Relaxed structures: Fm-3m PbTe(100) on P4/nmm BaHBr(001)

5 cells of PbTe(100) on 5 of BaHBr(001), with [03-1] along [120]; the film is strained by −1.8% and −1.8% in the plane and +0.3% along its normal. The learned potential PET-MAD placed the film on the substrate, for up to three pairs of terminations. DFT then relaxed up to 6 Å on each side of the interface, with the rest of the substrate held and the rest of the film rigid, and the same atoms of each slab alone.

The interface (30 Ba, 30 Br, 30 H, 35 Pb and 35 Te atoms), relaxed in r2SCAN+rVV10:
160
Lattice="4.5178 9.0355 0 -9.0355 4.5178 0 0 0 56" pbc="T T F"
Br -6.778 4.52 6.726
Br -2.26 4.52 6.726
Br 2.258 4.52 6.726
Br -2.26 9.038 6.726
Br 2.258 9.038 6.726
Ba -4.517 2.261 7.899
Ba 0 2.261 7.899
Ba -4.517 6.779 7.899
Ba 0 6.779 7.899
Ba -4.517 11.296 7.899
H 0 0 9.31
H -2.264 2.257 9.31
H -4.518 4.518 9.31
H 0 4.518 9.31
H -6.782 6.775 9.31
H -2.264 6.775 9.31
H 2.254 6.775 9.31
H -4.518 9.035 9.31
H 0 9.035 9.31
H -2.264 11.293 9.31
Ba -6.781 4.521 10.728
Ba -2.264 4.521 10.728
Ba 2.254 4.521 10.728
Ba -2.264 9.038 10.728
Ba 2.254 9.038 10.728
Br -4.518 2.259 11.814
Br 0 2.259 11.814
Br -4.518 6.777 11.814
Br 0 6.777 11.814
Br -4.518 11.294 11.814
Br -6.777 4.518 14.104
Br -2.259 4.518 14.104
Br 2.259 4.518 14.104
Br -2.259 9.036 14.104
Br 2.259 9.036 14.104
Ba -4.518 2.259 15.201
Ba 0 2.259 15.201
Ba -4.518 6.777 15.201
Ba 0 6.777 15.201
Ba -4.518 11.294 15.201
H 0 0 16.628
H -2.259 2.259 16.628
H -4.518 4.518 16.628
H 0 4.518 16.628
H -6.777 6.777 16.628
H -2.259 6.777 16.628
H 2.259 6.777 16.628
H -4.518 9.036 16.628
H 0 9.036 16.628
H -2.259 11.294 16.628
Ba -6.777 4.518 18.056
Ba -2.259 4.518 18.056
Ba 2.259 4.518 18.056
Ba -2.259 9.036 18.056
Ba 2.259 9.036 18.056
Br -4.518 2.259 19.152
Br 0 2.259 19.152
Br -4.518 6.777 19.152
Br 0 6.777 19.152
Br -4.518 11.294 19.152
Br -6.777 4.518 21.443
Br -2.259 4.518 21.443
Br 2.259 4.518 21.443
Br -2.259 9.036 21.443
Br 2.259 9.036 21.443
Ba -4.517 2.261 22.509
Ba 0.004 2.257 22.539
Ba -4.524 6.78 22.54
Ba -0.002 6.776 22.492
Ba -4.518 11.293 22.524
H -2.272 2.251 23.932
H -4.507 4.506 23.916
H 0 4.543 23.936
H -6.783 6.787 23.908
H -2.236 6.785 23.941
H 2.231 6.784 23.949
H 4.501 9.014 23.919
H -4.511 9.052 23.93
H -2.241 11.275 23.932
H -0.002 9.024 23.96
Ba -6.778 4.506 25.331
Ba -2.256 4.518 25.322
Ba 2.257 4.532 25.343
Ba -2.256 9.036 25.335
Ba 2.253 9.034 25.331
Br 0.037 2.211 26.314
Br -4.58 6.792 26.307
Br -4.49 11.294 26.401
Br -4.486 2.33 26.451
Br -0.04 6.738 26.534
Te -7.113 3.961 29.612
Te 2.794 5.736 29.675
Te 0.106 9.352 29.723
Te -0.819 3.066 29.769
Pb -3.973 3.458 29.811
Pb -0.342 6.226 29.832
Te -3.484 6.654 29.784
Pb -6.661 7.098 29.808
Pb 3.294 8.926 29.816
Pb -3.092 9.834 29.814
Pb -7.112 3.952 32.829
Pb 2.801 5.747 32.84
Pb -0.805 3.063 32.871
Te -3.968 3.49 32.935
Pb -3.493 6.649 32.876
Te -6.671 7.106 32.908
Te 3.274 8.913 32.895
Pb 0.105 9.361 32.853
Te -3.06 9.829 32.901
Te -0.34 6.21 32.979
Te -0.798 3.047 36.214
Pb -3.96 3.499 36.214
Te -7.123 3.951 36.214
Te 2.816 5.758 36.214
Pb -0.346 6.21 36.214
Te -3.509 6.662 36.214
Pb -6.671 7.113 36.214
Pb 3.268 8.92 36.214
Te 0.106 9.372 36.214
Pb -3.057 9.824 36.214
Pb -0.798 3.047 39.479
Te -3.96 3.499 39.479
Pb -7.123 3.951 39.479
Pb 2.816 5.758 39.479
Te -0.346 6.21 39.479
Pb -3.509 6.662 39.479
Te -6.671 7.113 39.479
Te 3.268 8.92 39.479
Pb 0.106 9.372 39.479
Te -3.057 9.824 39.479
Te -0.798 3.047 42.743
Pb -3.96 3.499 42.743
Te -7.123 3.951 42.743
Te 2.816 5.758 42.743
Pb -0.346 6.21 42.743
Te -3.509 6.662 42.743
Pb -6.671 7.113 42.743
Pb 3.268 8.92 42.743
Te 0.106 9.372 42.743
Pb -3.057 9.824 42.743
Te -3.959 3.496 46.019
Te -0.345 6.207 46.019
Te -6.67 7.11 46.019
Te 3.27 8.917 46.019
Te -3.055 9.821 46.019
Pb -0.795 3.048 46.139
Pb -7.12 3.951 46.139
Pb 2.819 5.758 46.139
Pb -3.506 6.662 46.139
Pb 0.108 9.373 46.139
Pb -3.952 3.498 49.105
Pb -0.338 6.208 49.105
Pb -6.663 7.112 49.105
Pb 3.277 8.919 49.105
Pb -3.048 9.823 49.105
Te -0.79 3.041 49.289
Te -7.115 3.945 49.289
Te 2.824 5.752 49.289
Te -3.501 6.655 49.289
Te 0.113 9.366 49.289

The strained slab of Fm-3m PbTe(100) alone (35 Pb and 35 Te atoms), relaxed in r2SCAN+rVV10:
70
Lattice="4.5178 9.0355 0 -9.0355 4.5178 0 0 0 33.6" pbc="T T F"
Te -0.808 3.042 6.997
Te -7.133 3.945 6.997
Te 2.807 5.754 6.997
Te -3.522 6.655 6.998
Te 0.096 9.366 6.997
Pb -3.973 3.498 7.171
Pb -0.36 6.209 7.171
Pb -6.684 7.114 7.171
Pb 3.255 8.92 7.171
Pb -3.07 9.822 7.171
Pb -0.806 3.041 10.14
Pb -7.13 3.944 10.139
Pb 2.809 5.75 10.138
Pb -3.515 6.654 10.139
Pb 0.099 9.364 10.139
Te -3.968 3.489 10.256
Te -0.352 6.199 10.258
Te -6.68 7.103 10.256
Te 3.26 8.91 10.256
Te -3.064 9.814 10.256
Te -0.812 3.042 13.529
Pb -3.974 3.494 13.529
Te -7.137 3.946 13.529
Te 2.803 5.753 13.529
Pb -0.36 6.205 13.529
Te -3.522 6.656 13.529
Pb -6.685 7.108 13.529
Pb 3.254 8.915 13.529
Te 0.092 9.367 13.529
Pb -3.071 9.819 13.529
Pb -0.812 3.042 16.793
Te -3.974 3.494 16.793
Pb -7.137 3.946 16.793
Pb 2.803 5.753 16.793
Te -0.36 6.205 16.793
Pb -3.522 6.656 16.793
Te -6.685 7.108 16.793
Te 3.254 8.915 16.793
Pb 0.092 9.367 16.793
Te -3.071 9.819 16.793
Te -0.812 3.042 20.057
Pb -3.974 3.494 20.057
Te -7.137 3.946 20.057
Te 2.803 5.753 20.057
Pb -0.36 6.205 20.057
Te -3.522 6.656 20.057
Pb -6.685 7.108 20.057
Pb 3.254 8.915 20.057
Te 0.092 9.367 20.057
Pb -3.071 9.819 20.057
Te -3.973 3.491 23.333
Te -0.359 6.201 23.333
Te -6.683 7.105 23.333
Te 3.256 8.912 23.333
Te -3.069 9.816 23.333
Pb -0.809 3.042 23.453
Pb -7.134 3.946 23.453
Pb 2.805 5.753 23.453
Pb -3.52 6.657 23.453
Pb 0.095 9.367 23.453
Pb -3.966 3.493 26.42
Pb -0.351 6.203 26.42
Pb -6.676 7.107 26.42
Pb 3.263 8.914 26.42
Pb -3.062 9.818 26.42
Te -0.804 3.036 26.604
Te -7.129 3.94 26.604
Te 2.81 5.747 26.604
Te -3.515 6.65 26.604
Te 0.1 9.361 26.604
